Relaxed point defects in Y12Co5Ga (Immm)

Each is one defect in a periodic cell, named by the atoms that it adds and removes. Nearby atoms may have rearranged, and its site needn't be the most stable one. Unless it was free, the lattice is the bulk crystal's, which may come from another functional.

One Y vacancy (Co20Ga4Y47, net moment 0.4 μB), relaxed in r2SCAN:
71
Lattice="9.4073 9.5153 0 9.4073 -9.5153 0 -9.4073 0 -9.836" pbc="T T T"
Y -2.429 -6.416 -9.781
Y 2.429 -6.416 -9.781
Ga -4.696 -0.097 -9.824
Ga 4.696 -0.097 -9.824
Co 0 1.25 -9.79
Y -2.578 3.07 -9.785
Y 2.578 3.07 -9.785
Co 0 4.649 -9.754
Y -2.831 6.525 -9.781
Y 2.831 6.525 -9.781
Co 0 8.572 -9.772
Co 4.613 -4.863 -8.66
Co 4.795 4.652 -8.66
Y -1.888 -0.013 -8.053
Y 1.888 -0.013 -8.053
Y -7.516 0.023 -8.026
Y 7.516 0.023 -8.026
Y 0 -2.891 -7.862
Y 0 6.643 -7.71
Y 0 2.919 -7.481
Y -4.734 1.855 -7.212
Y 4.734 1.855 -7.212
Y -4.637 -1.884 -6.95
Y 4.637 -1.884 -6.95
Y 2.6 -4.804 -6.663
Y 6.571 -4.746 -6.657
Y 6.807 4.712 -6.663
Y 2.836 4.77 -6.657
Co 9.407 -0.224 -5.973
Co 0 0.114 -5.978
Co 4.605 -5.993 -4.952
Co 4.802 3.522 -4.952
Co 4.614 -9.383 -4.908
Ga 9.407 -4.646 -4.928
Co 4.625 -3.73 -4.934
Y -1.852 -1.804 -4.902
Y 1.852 -1.804 -4.902
Y 7.406 -1.733 -4.924
Y 11.408 -1.733 -4.924
Co 4.793 0.132 -4.908
Y -2.194 1.66 -4.917
Y 2.194 1.66 -4.917
Y 7.4 1.74 -4.924
Y 11.415 1.74 -4.924
Co 4.782 5.786 -4.934
Ga 0 -4.561 -4.747
Co 0 0.111 -3.818
Co 9.407 0.056 -3.83
Y 2.809 -4.712 -3.085
Y 6.548 -4.729 -3.121
Y 2.859 4.787 -3.121
Y 6.599 4.804 -3.085
Y 4.681 -1.828 -2.868
Y 14.133 -1.828 -2.868
Y 4.733 1.877 -2.601
Y 14.082 1.877 -2.601
Y 9.407 -6.582 -2.409
Y 9.407 -2.871 -2.157
Y 9.407 2.953 -2.219
Y 9.407 6.645 -1.939
Y 1.911 0.003 -1.761
Y 7.507 0.013 -1.784
Y 11.308 0.013 -1.784
Y 16.903 0.003 -1.761
Co 4.718 -4.861 -0.982
Co 4.69 4.654 -0.982
Co 9.407 -4.769 -0.182
Co 9.407 -8.192 -0.092
Y 6.645 -2.996 -0.021
Y 12.169 -2.996 -0.021
Co 9.407 -1.022 -0.03
